Relaxed crystal structures

V2BeB2 (P4/mbm), relaxed in r2SCAN:
{"group": "P4/mbm", "cell": {"a": 5.348, "c": 3.103}, "sites": [["V", "4h", 0.1808, 0.6808, 0.5], ["Be", "2a", 0, 0, 0], ["B", "4g", 0.3866, 0.8866, 0]]}

V2CrB2 (P4/mbm), relaxed in r2SCAN:
{"group": "P4/mbm", "cell": {"a": 5.618, "c": 2.992}, "sites": [["V", "4h", 0.1787, 0.6787, 0.5], ["Cr", "2a", 0, 0, 0], ["B", "4g", 0.3872, 0.8872, 0]]}

Cr2BeB2 (Immm), relaxed in r2SCAN:
{"group": "Immm", "cell": {"a": 3.022, "b": 4.219, "c": 6.342}, "sites": [["Cr", "4i", 0, 0, 0.2973], ["Be", "2b", 0, 0.5, 0.5], ["B", "4g", 0, 0.2883, 0]]}

V2BeB2 (Immm), relaxed in r2SCAN:
{"group": "Immm", "cell": {"a": 3.073, "b": 4.282, "c": 6.606}, "sites": [["V", "4i", 0, 0, 0.2958], ["Be", "2b", 0, 0.5, 0.5], ["B", "4g", 0, 0.2935, 0]]}

Cr2BeB2 (P4/mbm), relaxed in r2SCAN:
{"group": "P4/mbm", "cell": {"a": 5.295, "c": 2.944}, "sites": [["Cr", "4h", 0.1778, 0.6778, 0.5], ["Be", "2a", 0, 0, 0], ["B", "4g", 0.3837, 0.8837, 0]]}

TiV2B2 (Cmmm), relaxed in r2SCAN:
{"group": "Cmmm", "cell": {"a": 8.283, "b": 8.181, "c": 3.062}, "sites": [["Ti", "4h", 0.1822, 0, 0.5], ["V", "4j", 0, 0.3206, 0.5], ["V", "4e", 0.25, 0.25, 0], ["B", "4g", 0.3937, 0, 0], ["B", "4i", 0, 0.1127, 0]]}

TiV2B2 (Pmc21), relaxed in r2SCAN:
{"group": "Pmc2_1", "cell": {"a": 3.061, "b": 5.838, "c": 5.813}, "sites": [["Ti", "2b", 0.5, 0.4293, 0.18], ["V", "2b", 0.5, 0.0669, 0.8187], ["V", "2a", 0, 0.758, 0.0021], ["B", "2a", 0, 0.6503, 0.3878], ["B", "2a", 0, 0.8646, 0.607]]}
